Relaxed point defects in CuInSe2 (I-42d)

Each is one defect in a periodic cell, named by the atoms that it adds and removes. Nearby atoms may have rearranged, and its site needn't be the most stable one. Unless it was free, the lattice is the bulk crystal's, which may come from another functional.

One interstitial Na atom (Cu12In12NaSe24, charge -1), relaxed in r2SCAN:
49
Lattice="2.9021 -8.7064 -5.8347 2.9021 8.7064 -5.8347 8.7064 -2.9021 5.8347" pbc="T T T"
Cu 5.96 -3.002 -8.532
Se 4.398 1.651 -7.369
Se 4.338 -4.307 -7.272
Se 7.312 -1.552 -7.22
Se 12.675 -2.304 -6.755
In 5.839 -5.784 -5.853
Cu 2.985 -2.937 -5.859
Cu 8.731 -2.905 -5.768
In 5.785 0.043 -5.842
In 11.623 -0.149 -5.746
Cu 3.064 8.556 -5.655
Se 4.183 4.381 -4.476
Se 4.195 -1.442 -4.394
Se 7.441 1.484 -4.415
Se 4.274 -7.265 -4.343
Se 7.455 -4.377 -4.342
Se 13.332 -4.479 -4.175
Se 9.915 -1.456 -4.229
In 5.85 -2.872 -2.958
Cu 2.856 0.002 -2.999
In 5.698 2.831 -3.006
In 5.887 -8.693 -2.878
Cu 8.799 -5.852 -2.931
Cu 2.975 -5.764 -2.942
In 11.639 -2.941 -2.908
Cu 8.666 0.09 -2.846
Se 6.978 4.705 -1.796
Se 10.202 -4.561 -1.452
Se 4.433 -4.514 -1.465
Se 1.506 -1.293 -1.464
Se 4.299 1.255 -1.522
Se 7.396 -7.132 -1.426
Se 7.25 -1.266 -1.442
Se 10.073 1.475 -1.441
Cu 11.613 -0.011 -0.152
In 8.604 3.478 -0.214
Cu 5.911 -5.801 -0.024
In 3.013 -2.864 0.001
In 8.802 -2.866 -0.049
Cu 5.893 0.192 -0.049
Se 7.174 1.796 1.172
Se 10.361 -7.273 1.432
Se 7.171 -4.326 1.422
Se 10.338 -1.426 1.411
Se 4.628 -1.305 1.386
Na 9.927 1.351 1.588
Cu 5.862 -2.816 2.785
In 8.759 -5.813 2.902
In 7.946 -0.421 3.01

One interstitial Na atom (Cu32In32NaSe64, charge +1), relaxed in r2SCAN:
129
Lattice="11.6086 11.6086 0 -11.6086 11.6086 0 0 11.6086 11.6693" pbc="T T T"
Cu -0.008 5.797 0.002
In -2.912 8.694 0.001
In 2.888 8.69 0.009
Cu -0.001 11.597 0.006
Cu 5.744 11.633 0.039
In 2.884 14.492 0.029
In 8.69 14.494 0.004
Cu -5.776 17.425 0.02
Se -1.292 4.346 1.446
Se -7.076 10.161 1.446
Se -7.093 15.967 1.44
Se 4.53 15.956 1.446
Se -1.33 21.752 1.42
Se 1.265 7.248 1.469
Se -4.533 7.252 1.465
Se 4.518 10.134 1.468
Se -1.288 10.153 1.453
Se 1.264 13.047 1.481
Se 7.073 13.047 1.474
Se -10.352 13.058 1.453
Se -4.526 13.068 1.467
Se -1.317 15.964 1.477
Se -4.456 18.851 1.475
Na -1.419 18.851 1.463
Se 1.366 18.868 1.461
In 2.891 5.789 2.914
Cu -0.014 8.7 2.917
In -8.723 11.6 2.884
In -2.908 11.596 2.914
In 2.9 11.589 2.931
Cu -5.87 14.477 2.886
Cu -0.014 14.504 2.922
Cu 5.795 14.504 2.922
Cu 11.595 14.508 2.911
In 8.701 17.4 2.913
Cu -5.783 20.284 2.908
Cu 5.798 20.309 2.913
In -2.922 23.207 2.943
In 2.937 17.372 2.951
Cu 0.085 20.408 2.995
In -3.063 17.207 3.108
Se -1.463 7.421 4.373
Se -4.362 9.979 4.371
Se 1.436 9.978 4.38
Se -7.295 13.208 4.372
Se -1.465 13.227 4.378
Se 4.35 13.225 4.379
Se -10.17 15.782 4.372
Se 1.445 15.772 4.379
Se 7.253 15.779 4.373
Se -7.262 19.034 4.366
Se -1.469 18.983 4.363
Se 4.362 19.028 4.382
Se -4.363 21.58 4.385
Se 1.481 21.62 4.424
Se -1.459 24.841 4.373
Se -4.508 15.661 4.508
Cu 2.903 8.706 5.829
In -0.013 11.599 5.834
Cu 2.906 14.502 5.84
In 5.806 17.387 5.837
In 11.593 17.4 5.826
Cu -2.898 20.296 5.826
Cu 2.91 20.276 5.847
Cu 8.698 20.305 5.826
In -5.813 23.208 5.843
In 5.778 23.195 5.816
Cu -2.903 26.118 5.839
Cu 2.881 26.107 5.829
Cu -2.893 14.465 5.876
In -5.882 17.431 5.899
In 0.009 17.381 5.859
In -0.031 23.214 5.85
Se -1.637 10.147 7.297
Se -4.222 13.046 7.286
Se 1.613 13.056 7.281
Se -7.468 15.937 7.32
Se -1.636 15.952 7.308
Se 4.174 15.961 7.304
Se -9.994 18.863 7.275
Se -4.183 18.854 7.286
Se 1.619 18.853 7.299
Se 7.424 18.861 7.287
Se -1.637 21.748 7.303
Se -7.435 21.763 7.303
Se 4.138 21.773 7.284
Se -4.183 24.666 7.287
Se 1.61 24.659 7.285
Se -1.636 27.579 7.305
In 0.008 8.706 8.734
Cu -2.912 11.62 8.713
Cu 2.897 11.614 8.747
Cu -8.705 17.437 8.738
In -5.793 20.321 8.747
In 5.731 20.267 8.689
Cu -2.909 23.211 8.75
In -5.806 26.11 8.748
In -0.022 26.094 8.732
In -0.009 14.484 8.758
Cu -2.915 17.402 8.759
Cu 2.895 17.399 8.767
In -0.009 20.301 8.763
Cu 2.877 23.211 8.759
In 5.786 26.106 8.767
Cu -2.905 29.027 8.764
Se 7.104 22.044 10.096
Se -1.474 12.873 10.208
Se -4.365 16.124 10.213
Se 1.432 16.123 10.211
Se -7.246 18.691 10.198
Se -1.463 18.682 10.214
Se 4.35 18.677 10.229
Se -10.169 21.949 10.2
Se -4.354 21.941 10.215
Se 1.444 21.928 10.218
Se -7.258 24.495 10.208
Se -1.453 24.483 10.215
Se 4.316 24.5 10.216
Se -4.359 27.744 10.209
Se 1.485 27.699 10.158
Se -1.471 30.338 10.229
In 8.525 20.474 11.487
In -8.672 20.345 11.62
In -2.919 26.105 11.645
Cu 0.118 28.93 11.596
In 2.891 14.501 11.661
Cu -5.802 17.411 11.667
Cu -5.799 23.225 11.667
Cu 11.59 23.206 11.665
